Relaxed structures from a DFT study of W on Al's site at the coherent twin boundary on (111) in Al (Fm-3m)

They can include metastable forms, forms that only their symmetry keeps from distorting, and reference structures, such as a clean host or a free molecule. Many lattices were held, and may come from another functional. Learned potentials proposed many of the starting structures, and made any amorphous part.

A periodic cell with the fault and a point defect at one site (191 Al and 1 W atoms), relaxed in r2SCAN:
192
Lattice="8.4618 -4.8854 0 0 9.7708 0 0 0 36.9409" pbc="T T T"
Al 5.641 -3.257 2.26
Al 1.408 -0.81 2.273
Al 4.233 -0.81 2.273
Al 7.054 -0.815 2.269
Al 0.002 1.625 2.273
Al 2.821 1.628 2.3
Al 5.639 1.625 2.273
Al 1.415 4.071 2.273
Al 4.227 4.071 2.273
Al 7.049 4.07 2.269
Al 0 6.514 2.26
Al 2.821 6.516 2.269
Al 2.821 -1.62 4.57
Al 5.651 -1.634 4.57
Al 1.408 0.813 4.613
Al 4.233 0.813 4.613
Al 7.061 0.809 4.57
Al 0.008 3.253 4.57
Al 2.821 3.259 4.613
Al 5.634 3.253 4.57
Al 8.452 3.251 4.57
Al 1.41 5.711 4.57
Al 4.231 5.711 4.57
Al 7.042 5.694 4.57
Al 7.087 -2.469 6.882
Al 4.236 -2.399 6.882
Al 2.821 0.029 6.932
Al 5.698 -0.033 6.856
Al 1.435 2.428 6.932
Al 4.206 2.428 6.932
Al 7.016 2.416 6.882
Al 0.04 4.868 6.882
Al 5.601 4.868 6.882
Al 8.405 4.853 6.856
Al 2.821 4.951 6.856
Al 1.405 7.372 6.882
Al 5.641 -3.257 9.192
Al 1.407 -0.764 9.192
Al 4.235 -0.764 9.192
Al 7.056 -0.817 9.192
Al 0.042 1.6 9.192
W 2.821 1.628 9.192
Al 5.6 1.6 9.192
Al 1.456 4.049 9.192
Al 4.186 4.049 9.192
Al 7.047 4.069 9.192
Al 0 6.514 9.192
Al 2.821 6.519 9.192
Al 7.087 -2.469 11.501
Al 4.236 -2.399 11.501
Al 2.821 0.029 11.451
Al 5.698 -0.033 11.528
Al 1.435 2.428 11.451
Al 4.206 2.428 11.451
Al 7.016 2.416 11.501
Al 0.04 4.868 11.501
Al 5.601 4.868 11.501
Al 8.405 4.853 11.528
Al 2.821 4.951 11.528
Al 1.405 7.372 11.501
Al 2.821 -1.62 13.814
Al 5.651 -1.634 13.813
Al 1.408 0.813 13.771
Al 4.233 0.813 13.771
Al 7.061 0.809 13.813
Al 0.008 3.253 13.814
Al 2.821 3.259 13.771
Al 5.634 3.253 13.814
Al 8.452 3.251 13.813
Al 1.41 5.711 13.813
Al 4.231 5.711 13.813
Al 7.042 5.694 13.813
Al 5.641 -3.257 16.123
Al 1.408 -0.81 16.111
Al 4.233 -0.81 16.111
Al 7.054 -0.815 16.114
Al 0.002 1.625 16.111
Al 2.821 1.628 16.084
Al 5.639 1.625 16.111
Al 1.415 4.071 16.111
Al 4.227 4.071 16.111
Al 7.049 4.07 16.114
Al 0 6.514 16.123
Al 2.821 6.516 16.114
Al 4.231 -2.443 18.422
Al 7.051 -2.443 18.422
Al 2.821 0 18.418
Al 5.642 -0.001 18.424
Al 1.41 2.443 18.418
Al 4.231 2.443 18.418
Al 7.052 2.443 18.422
Al 0 4.886 18.422
Al 2.821 4.887 18.424
Al 5.642 4.886 18.422
Al 8.461 4.885 18.424
Al 1.41 7.328 18.422
Al 7.052 -4.071 20.725
Al 2.821 -1.628 20.724
Al 5.641 -1.628 20.725
Al 1.41 0.814 20.727
Al 4.232 0.814 20.727
Al 7.051 0.814 20.725
Al 0 3.257 20.724
Al 2.821 3.258 20.727
Al 5.641 3.257 20.724
Al 1.41 5.7 20.725
Al 4.231 5.7 20.725
Al 0 8.142 20.725
Al 5.641 -3.257 23.035
Al 8.46 -3.256 23.034
Al 4.231 -0.816 23.034
Al 7.052 -0.814 23.034
Al 2.821 1.628 23.036
Al 5.643 1.629 23.034
Al 1.409 4.072 23.034
Al 4.232 4.072 23.034
Al 7.051 4.071 23.034
Al 0 6.514 23.035
Al 2.821 6.514 23.034
Al 1.41 8.955 23.034
Al 4.231 -2.443 25.337
Al 7.051 -2.443 25.337
Al 2.821 -0.002 25.339
Al 5.642 -0.001 25.337
Al 1.409 2.444 25.339
Al 4.232 2.444 25.339
Al 7.052 2.443 25.337
Al 0 4.886 25.337
Al 2.821 4.887 25.337
Al 5.641 4.886 25.337
Al 8.461 4.885 25.337
Al 1.41 7.328 25.337
Al 7.05 -4.071 27.662
Al 5.642 -1.63 27.662
Al 8.459 -1.627 27.662
Al 1.409 0.813 27.662
Al 4.232 0.813 27.662
Al 7.053 0.815 27.662
Al 2.821 3.259 27.662
Al 5.644 3.258 27.662
Al 1.409 5.701 27.662
Al 4.232 5.701 27.662
Al 0 8.141 27.662
Al 2.821 8.139 27.662
Al 4.231 -2.443 29.987
Al 7.051 -2.443 29.987
Al 2.821 -0.002 29.985
Al 5.642 -0.001 29.987
Al 1.409 2.444 29.985
Al 4.232 2.444 29.985
Al 7.052 2.443 29.987
Al 0 4.886 29.987
Al 2.821 4.887 29.987
Al 5.641 4.886 29.987
Al 8.461 4.885 29.987
Al 1.41 7.328 29.987
Al 5.641 -3.257 32.289
Al 8.46 -3.256 32.29
Al 4.231 -0.816 32.29
Al 7.052 -0.814 32.29
Al 2.821 1.628 32.289
Al 5.643 1.629 32.29
Al 1.409 4.072 32.29
Al 4.232 4.072 32.29
Al 7.051 4.071 32.29
Al 0 6.514 32.289
Al 2.821 6.514 32.29
Al 1.41 8.955 32.29
Al 7.052 -4.071 34.599
Al 2.821 -1.628 34.6
Al 5.641 -1.628 34.599
Al 1.41 0.814 34.598
Al 4.232 0.814 34.598
Al 7.051 0.814 34.599
Al 0 3.257 34.6
Al 2.821 3.258 34.598
Al 5.641 3.257 34.6
Al 1.41 5.7 34.599
Al 4.231 5.7 34.599
Al 0 8.142 34.599
Al 4.231 -2.443 36.902
Al 7.051 -2.443 36.902
Al 2.821 0 36.906
Al 5.642 -0.001 36.9
Al 1.41 2.443 36.906
Al 4.231 2.443 36.906
Al 7.052 2.443 36.902
Al 0 4.886 36.902
Al 2.821 4.887 36.9
Al 5.642 4.886 36.902
Al 8.461 4.885 36.9
Al 1.41 7.328 36.902

A periodic cell with the fault and a point defect at one site (191 Al and 1 W atoms), relaxed in r2SCAN:
192
Lattice="8.4618 -4.8854 0 0 9.7708 0 0 0 36.9409" pbc="T T T"
Al 5.653 -3.264 2.267
Al 1.41 -0.814 2.314
Al 4.24 -0.822 2.268
Al 7.054 -0.802 2.268
Al 0 1.628 2.314
Al 2.809 1.622 2.267
Al 5.63 1.625 2.268
Al 1.408 4.083 2.268
Al 4.222 4.063 2.268
Al 7.051 4.071 2.314
Al 0 6.528 2.267
Al 2.832 6.51 2.268
Al 7.083 -4.089 4.631
Al 2.865 -1.654 4.567
Al 5.677 -1.648 4.581
Al 1.379 0.796 4.631
Al 4.196 0.792 4.581
Al 7.05 0.855 4.581
Al 2.784 3.238 4.581
Al 5.596 3.231 4.567
Al 0 3.309 4.567
Al 1.412 5.74 4.581
Al 4.265 5.678 4.581
Al 0 8.179 4.631
Al 7.078 -2.481 6.874
Al 4.233 -2.444 6.863
W 0 0 6.925
Al 2.774 -0.004 6.874
Al 5.641 0 6.869
Al 1.384 2.404 6.874
Al 4.229 2.441 6.863
Al 7.072 2.485 6.874
Al 0 4.888 6.863
Al 2.821 4.885 6.869
Al 5.688 4.882 6.874
Al 1.39 7.37 6.874
Al 5.583 -3.223 9.194
Al 1.395 -0.805 9.171
Al 4.204 -0.794 9.17
Al 7.047 -0.848 9.17
Al 0 1.611 9.171
Al 5.673 1.642 9.17
Al 2.879 1.662 9.194
Al 1.415 4.037 9.17
Al 4.258 4.092 9.17
Al 7.067 4.08 9.171
Al 0 6.447 9.194
Al 2.789 6.527 9.17
Al 4.222 -2.437 11.499
Al 7.048 -2.448 11.494
Al 0 0 11.496
Al 2.818 0.006 11.494
Al 5.641 0 11.487
Al 1.414 2.437 11.494
Al 4.24 2.448 11.499
Al 7.058 2.442 11.494
Al 0 4.875 11.499
Al 2.821 4.885 11.487
Al 5.644 4.891 11.494
Al 1.404 7.327 11.494
Al 7.047 -4.069 13.794
Al 2.82 -1.628 13.805
Al 5.638 -1.625 13.802
Al 1.415 0.817 13.794
Al 4.235 0.815 13.802
Al 7.05 0.81 13.802
Al 0 3.256 13.805
Al 2.823 3.26 13.802
Al 5.642 3.257 13.805
Al 1.412 5.695 13.802
Al 4.226 5.7 13.802
Al 0 8.137 13.794
Al 5.644 -3.259 16.112
Al 1.411 -0.815 16.107
Al 4.23 -0.817 16.114
Al 7.054 -0.814 16.114
Al 0 1.629 16.107
Al 2.818 1.627 16.112
Al 5.64 1.63 16.114
Al 1.408 4.072 16.114
Al 4.232 4.069 16.114
Al 7.051 4.071 16.107
Al 0 6.517 16.112
Al 2.822 6.516 16.114
Al 4.232 -2.443 18.418
Al 7.051 -2.439 18.417
Al 0 0 18.422
Al 2.824 -0.001 18.417
Al 5.641 0 18.421
Al 1.411 2.446 18.417
Al 4.23 2.442 18.418
Al 7.049 2.44 18.417
Al 0 4.887 18.418
Al 2.821 4.885 18.421
Al 5.638 4.884 18.417
Al 1.413 7.326 18.417
Al 7.05 -4.07 20.725
Al 2.822 -1.629 20.724
Al 5.641 -1.629 20.725
Al 1.412 0.815 20.725
Al 4.231 0.814 20.725
Al 7.052 0.814 20.725
Al 0 3.258 20.724
Al 2.821 3.257 20.725
Al 5.64 3.256 20.724
Al 1.41 5.7 20.725
Al 4.231 5.7 20.725
Al 0 8.14 20.725
Al 5.641 -3.257 23.036
Al 1.411 -0.814 23.034
Al 4.231 -0.814 23.034
Al 7.052 -0.814 23.034
Al 0 1.629 23.034
Al 2.821 1.629 23.036
Al 5.641 1.629 23.034
Al 1.41 4.071 23.034
Al 4.231 4.071 23.034
Al 7.051 4.071 23.034
Al 0 6.513 23.036
Al 2.82 6.514 23.034
Al 4.23 -2.442 25.339
Al 7.051 -2.442 25.339
Al 0 0 25.338
Al 2.821 0.001 25.339
Al 5.641 0 25.338
Al 1.411 2.443 25.339
Al 4.231 2.443 25.339
Al 7.052 2.442 25.339
Al 0 4.885 25.339
Al 2.821 4.885 25.338
Al 5.64 4.886 25.339
Al 1.41 7.327 25.339
Al 7.05 -4.07 27.662
Al 2.822 -1.629 27.663
Al 5.641 -1.628 27.663
Al 1.412 0.815 27.662
Al 4.231 0.814 27.663
Al 7.051 0.814 27.663
Al 0 3.258 27.663
Al 2.821 3.257 27.663
Al 5.64 3.256 27.663
Al 1.41 5.7 27.663
Al 4.231 5.7 27.663
Al 0 8.14 27.662
Al 4.231 -2.443 29.99
Al 7.05 -2.442 29.989
Al 0 0 29.988
Al 2.822 0.001 29.989
Al 5.641 0 29.989
Al 1.412 2.444 29.989
Al 4.23 2.442 29.99
Al 7.051 2.441 29.989
Al 0 4.886 29.99
Al 2.821 4.885 29.989
Al 5.64 4.886 29.989
Al 1.411 7.327 29.989
Al 5.641 -3.257 32.295
Al 1.411 -0.814 32.292
Al 4.231 -0.814 32.293
Al 7.052 -0.814 32.293
Al 0 1.629 32.292
Al 2.82 1.628 32.295
Al 5.641 1.629 32.293
Al 1.41 4.071 32.293
Al 4.231 4.071 32.293
Al 7.051 4.071 32.292
Al 0 6.514 32.295
Al 2.821 6.514 32.293
Al 7.052 -4.072 34.604
Al 2.822 -1.629 34.601
Al 5.641 -1.628 34.602
Al 1.41 0.814 34.604
Al 4.231 0.814 34.602
Al 7.051 0.814 34.602
Al 0 3.259 34.601
Al 2.82 3.257 34.602
Al 5.64 3.256 34.601
Al 1.411 5.7 34.602
Al 4.231 5.699 34.602
Al 0 8.143 34.604
Al 4.234 -2.444 36.907
Al 7.056 -2.442 36.91
Al 0 0 36.937
Al 2.819 -0.004 36.91
Al 5.641 0 36.898
Al 1.406 2.444 36.91
Al 4.228 2.441 36.907
Al 7.049 2.446 36.91
Al 0 4.889 36.907
Al 2.821 4.885 36.898
Al 5.643 4.881 36.91
Al 1.413 7.331 36.91

A periodic cell with the fault and a point defect at one site (191 Al and 1 W atoms), relaxed in r2SCAN:
192
Lattice="8.4618 -4.8854 0 0 9.7708 0 0 0 36.9409" pbc="T T T"
Al 2.826 -0.003 -0.004
Al 1.41 2.449 -0.004
Al 8.456 4.882 -0.004
Al 1.41 -0.785 2.305
Al 4.283 -0.844 2.255
Al 7.09 -0.832 2.271
Al 0.026 1.614 2.305
Al 2.795 1.614 2.305
Al 5.607 1.604 2.271
Al 8.458 1.67 2.271
Al 7 4.041 2.255
Al 1.41 4.131 2.255
Al 4.193 4.054 2.271
Al 5.676 6.49 2.271
Al 2.824 6.556 2.271
W 1.41 0.814 4.547
Al 7.102 -4.071 4.568
Al 2.795 -1.585 4.568
Al 5.64 -1.628 4.57
Al 4.181 0.815 4.568
Al 7.051 0.814 4.57
Al 0.025 3.213 4.568
Al 2.796 3.213 4.568
Al 5.643 3.258 4.57
Al 1.41 5.698 4.57
Al 4.231 5.7 4.57
Al 0.025 8.185 4.568
Al 0.03 0.017 6.819
Al 2.791 0.017 6.819
Al 1.41 2.408 6.819
Al 7.002 -2.414 6.878
Al 5.606 0.026 6.863
Al 8.457 -0.044 6.863
Al 4.281 2.471 6.878
Al 7.091 2.461 6.863
Al 2.825 4.842 6.863
Al 5.677 4.911 6.863
Al 1.41 7.271 6.878
Al 4.191 7.346 6.863
Al 8.457 -3.254 9.147
Al 2.825 1.631 9.147
Al 1.41 8.951 9.147
Al 4.22 -0.808 9.191
Al 7.044 -0.807 9.19
Al 5.651 1.631 9.19
Al 8.459 1.618 9.19
Al 1.41 4.059 9.191
Al 4.238 4.079 9.19
Al 7.062 4.077 9.191
Al 2.823 6.504 9.19
Al 5.631 6.517 9.19
Al 4.232 -2.441 11.51
Al 7.055 -2.445 11.51
Al 0.004 0.002 11.491
Al 2.816 0.002 11.491
Al 5.64 -0.001 11.51
Al 1.41 2.438 11.491
Al 4.228 2.441 11.51
Al 7.051 2.444 11.51
Al 0.002 4.885 11.51
Al 2.819 4.885 11.51
Al 5.642 4.884 11.51
Al 1.41 7.332 11.51
Al 2.823 -1.628 13.807
Al 5.644 -1.63 13.808
Al 1.41 0.814 13.807
Al 4.231 0.812 13.807
Al 7.051 0.814 13.812
Al 0.002 3.259 13.807
Al 2.819 3.259 13.807
Al 5.639 3.256 13.808
Al 8.459 3.258 13.807
Al 1.41 5.702 13.808
Al 4.231 5.7 13.812
Al 7.051 5.697 13.807
Al 5.642 -3.258 16.117
Al 1.41 -0.814 16.117
Al 4.234 -0.816 16.118
Al 7.053 -0.814 16.117
Al 0 1.628 16.117
Al 2.82 1.628 16.117
Al 5.641 1.627 16.117
Al 1.41 4.074 16.118
Al 4.23 4.071 16.117
Al 7.049 4.07 16.118
Al -0.001 6.515 16.117
Al 2.821 6.515 16.117
Al 4.231 -2.443 18.424
Al 7.052 -2.443 18.424
Al 2.822 -0.001 18.422
Al 5.641 -0.001 18.424
Al 1.41 2.444 18.422
Al 4.231 2.443 18.424
Al 7.051 2.443 18.424
Al 0 4.886 18.424
Al 2.82 4.886 18.424
Al 5.641 4.885 18.424
Al 8.46 4.885 18.422
Al 1.41 7.328 18.424
Al 7.051 -4.07 20.731
Al 5.641 -1.628 20.731
Al 8.461 -1.629 20.731
Al 1.41 0.814 20.73
Al 4.231 0.816 20.731
Al 7.051 0.814 20.731
Al 2.822 3.256 20.731
Al 5.642 3.257 20.731
Al 1.41 5.699 20.731
Al 4.231 5.7 20.731
Al 0.001 8.142 20.731
Al 2.82 8.142 20.731
Al 5.642 -3.258 23.039
Al 1.41 -0.814 23.04
Al 4.233 -0.815 23.038
Al 7.053 -0.815 23.039
Al 0.001 1.628 23.04
Al 2.82 1.628 23.04
Al 5.64 1.628 23.039
Al 1.41 4.073 23.038
Al 4.23 4.071 23.039
Al 7.05 4.07 23.038
Al 0 6.515 23.039
Al 2.821 6.515 23.039
Al 4.231 -2.443 25.342
Al 7.051 -2.443 25.342
Al 2.822 -0.001 25.343
Al 5.641 0 25.342
Al 1.41 2.444 25.343
Al 4.231 2.443 25.342
Al 7.051 2.443 25.342
Al 0 4.886 25.342
Al 2.821 4.886 25.342
Al 5.641 4.885 25.342
Al 8.461 4.885 25.343
Al 1.41 7.328 25.342
Al 5.642 -1.629 27.666
Al 8.461 -1.627 27.667
Al 1.41 0.814 27.666
Al 4.233 0.814 27.667
Al 7.051 0.814 27.665
Al 2.822 3.259 27.667
Al 5.64 3.256 27.666
Al 8.461 3.255 27.667
Al 1.41 5.701 27.666
Al 4.231 5.7 27.665
Al 7.049 5.7 27.667
Al 2.822 8.141 27.667
Al 4.231 -2.443 29.99
Al 7.051 -2.442 29.991
Al 2.822 -0.001 29.989
Al 5.641 0 29.99
Al 1.41 2.444 29.989
Al 4.232 2.443 29.991
Al 7.051 2.442 29.99
Al 0 4.886 29.99
Al 2.821 4.886 29.99
Al 5.641 4.886 29.99
Al 8.461 4.885 29.989
Al 1.41 7.327 29.991
Al 5.641 -3.258 32.29
Al 1.41 -0.814 32.295
Al 4.233 -0.815 32.289
Al 7.052 -0.814 32.29
Al 0 1.628 32.295
Al 2.82 1.628 32.295
Al 5.642 1.628 32.29
Al 1.41 4.073 32.289
Al 4.231 4.072 32.29
Al 7.05 4.07 32.289
Al -0.001 6.514 32.29
Al 2.821 6.514 32.29
Al 2.823 -1.625 34.603
Al 5.644 -1.63 34.6
Al 1.41 0.814 34.63
Al 4.229 0.811 34.603
Al 7.051 0.814 34.591
Al 0.004 3.257 34.603
Al 2.817 3.257 34.603
Al 5.639 3.255 34.6
Al 8.459 3.26 34.603
Al 1.41 5.703 34.6
Al 4.231 5.7 34.591
Al 7.053 5.696 34.603
Al 4.244 -2.449 36.899
Al 7.06 -2.448 36.895
Al 5.653 -0.009 36.899
Al 4.222 2.438 36.895
Al 7.038 2.437 36.899
Al 0.001 4.9 36.899
Al 2.819 4.9 36.899
Al 5.629 4.877 36.899
Al 1.41 7.338 36.895

A periodic cell with the fault and a point defect at one site (191 Al and 1 W atoms), relaxed in r2SCAN:
192
Lattice="8.4618 -4.8854 0 0 9.7708 0 0 0 36.9409" pbc="T T T"
Al 2.821 0.03 0.004
Al 1.436 2.428 0.004
Al 4.205 2.428 0.004
Al 5.641 -3.257 2.263
Al 1.434 -0.773 2.264
Al 4.207 -0.773 2.264
Al 7.053 -0.815 2.263
Al 0.048 1.628 2.264
W 2.821 1.628 2.264
Al 5.594 1.628 2.264
Al 1.434 4.03 2.264
Al 4.207 4.03 2.264
Al 7.05 4.07 2.263
Al 0 6.514 2.263
Al 2.821 6.515 2.263
Al 1.437 0.83 4.524
Al 4.204 0.83 4.524
Al 2.821 3.226 4.524
Al 7.085 -4.047 4.561
Al 5.604 -1.612 4.561
Al 8.413 -1.6 4.577
Al 7.018 0.839 4.561
Al 5.69 3.285 4.577
Al 1.406 5.659 4.561
Al 4.235 5.659 4.561
Al 2.821 8.086 4.577
Al 0.038 8.159 4.561
Al 2.821 -0.005 6.829
Al 1.406 2.445 6.829
Al 4.236 2.445 6.829
Al 7.041 -2.434 6.871
Al 0.011 0.006 6.871
Al 5.63 0.006 6.871
Al 8.449 0.004 6.871
Al 7.062 2.451 6.871
Al 2.821 4.872 6.871
Al 5.654 4.89 6.871
Al 1.413 7.315 6.871
Al 4.228 7.315 6.871
Al 5.641 -3.257 9.193
Al 1.412 -0.815 9.184
Al 4.229 -0.815 9.184
Al 7.05 -0.814 9.186
Al 0 1.631 9.184
Al 2.821 1.628 9.159
Al 5.641 1.631 9.184
Al 1.408 4.07 9.184
Al 4.233 4.07 9.184
Al 7.053 4.072 9.186
Al 0 6.514 9.193
Al 2.821 6.513 9.186
Al 4.231 -2.443 11.51
Al 7.051 -2.442 11.51
Al 0 0 11.508
Al 2.821 0 11.507
Al 5.642 0 11.508
Al 1.41 2.443 11.507
Al 4.231 2.443 11.507
Al 7.052 2.443 11.51
Al -0.001 4.886 11.51
Al 2.821 4.886 11.508
Al 5.642 4.886 11.51
Al 1.411 7.327 11.51
Al 7.052 -4.071 13.81
Al 2.821 -1.628 13.809
Al 5.641 -1.628 13.81
Al 1.41 0.814 13.808
Al 4.232 0.814 13.808
Al 7.051 0.814 13.81
Al 0 3.257 13.809
Al 2.821 3.258 13.808
Al 5.641 3.257 13.809
Al 1.411 5.699 13.81
Al 4.231 5.699 13.81
Al 0 8.143 13.81
Al 5.641 -3.257 16.119
Al 8.46 -3.256 16.117
Al 4.231 -0.816 16.117
Al 7.051 -0.814 16.117
Al 2.821 1.628 16.117
Al 5.643 1.629 16.117
Al 1.409 4.073 16.117
Al 4.232 4.073 16.117
Al 7.052 4.071 16.117
Al 0 6.514 16.119
Al 2.821 6.514 16.117
Al 1.41 8.955 16.117
Al 4.231 -2.442 18.423
Al 7.052 -2.443 18.423
Al -0.001 0 18.424
Al 2.821 -0.001 18.424
Al 5.642 0 18.424
Al 1.41 2.443 18.424
Al 4.232 2.443 18.424
Al 7.051 2.443 18.423
Al 0 4.885 18.423
Al 2.821 4.886 18.424
Al 5.641 4.885 18.423
Al 1.411 7.329 18.423
Al 7.052 -4.071 20.73
Al 5.641 -1.628 20.73
Al 8.461 -1.628 20.731
Al 1.411 0.815 20.73
Al 4.23 0.815 20.73
Al 7.051 0.815 20.73
Al 2.821 3.256 20.73
Al 5.642 3.257 20.731
Al 1.41 5.699 20.73
Al 4.231 5.699 20.73
Al 0 8.143 20.73
Al 2.821 8.141 20.731
Al 5.641 -3.257 23.038
Al 1.41 -0.815 23.038
Al 4.231 -0.815 23.038
Al 7.051 -0.814 23.039
Al -0.001 1.628 23.038
Al 2.821 1.628 23.039
Al 5.642 1.628 23.038
Al 1.41 4.072 23.038
Al 4.231 4.072 23.038
Al 7.051 4.071 23.039
Al 0 6.514 23.038
Al 2.821 6.514 23.039
Al 4.231 -2.443 25.342
Al 7.052 -2.442 25.342
Al 2.821 -0.001 25.342
Al 5.642 -0.001 25.344
Al 1.409 2.443 25.342
Al 4.232 2.443 25.342
Al 7.051 2.443 25.342
Al 0 4.885 25.342
Al 2.821 4.887 25.344
Al 5.641 4.885 25.342
Al 8.461 4.885 25.344
Al 1.411 7.328 25.342
Al 7.052 -4.071 27.666
Al 2.821 -1.629 27.668
Al 5.641 -1.628 27.666
Al 1.411 0.814 27.666
Al 4.23 0.814 27.666
Al 7.051 0.814 27.666
Al -0.001 3.257 27.668
Al 2.821 3.256 27.666
Al 5.642 3.257 27.668
Al 1.41 5.699 27.666
Al 4.231 5.699 27.666
Al 0 8.142 27.666
Al 4.232 -2.443 29.988
Al 7.051 -2.443 29.988
Al 2.821 -0.001 29.992
Al 5.643 -0.001 29.987
Al 1.409 2.443 29.992
Al 4.232 2.443 29.992
Al 7.052 2.442 29.988
Al 0 4.886 29.988
Al 2.821 4.887 29.987
Al 5.641 4.886 29.988
Al 8.46 4.885 29.987
Al 1.409 7.328 29.988
Al 5.641 -3.257 32.285
Al 1.408 -0.813 32.295
Al 4.233 -0.813 32.295
Al 7.054 -0.816 32.292
Al 0 1.626 32.295
Al 2.821 1.628 32.321
Al 5.641 1.626 32.295
Al 1.413 4.072 32.295
Al 4.228 4.072 32.295
Al 7.049 4.07 32.292
Al 0 6.514 32.285
Al 2.821 6.517 32.292
Al 2.821 -1.617 34.594
Al 5.655 -1.634 34.595
Al 1.406 0.812 34.637
Al 4.235 0.812 34.637
Al 7.063 0.805 34.595
Al 0.01 3.251 34.594
Al 2.821 3.262 34.637
Al 5.631 3.251 34.594
Al 8.448 3.251 34.595
Al 1.412 5.714 34.595
Al 4.229 5.714 34.595
Al 7.04 5.691 34.595
Al 7.086 -2.466 36.907
Al 4.234 -2.401 36.907
Al 5.69 -0.028 36.891
Al 7.017 2.419 36.907
Al 0.037 4.867 36.907
Al 2.821 4.942 36.891
Al 5.604 4.867 36.907
Al 8.413 4.857 36.891
Al 1.407 7.369 36.907
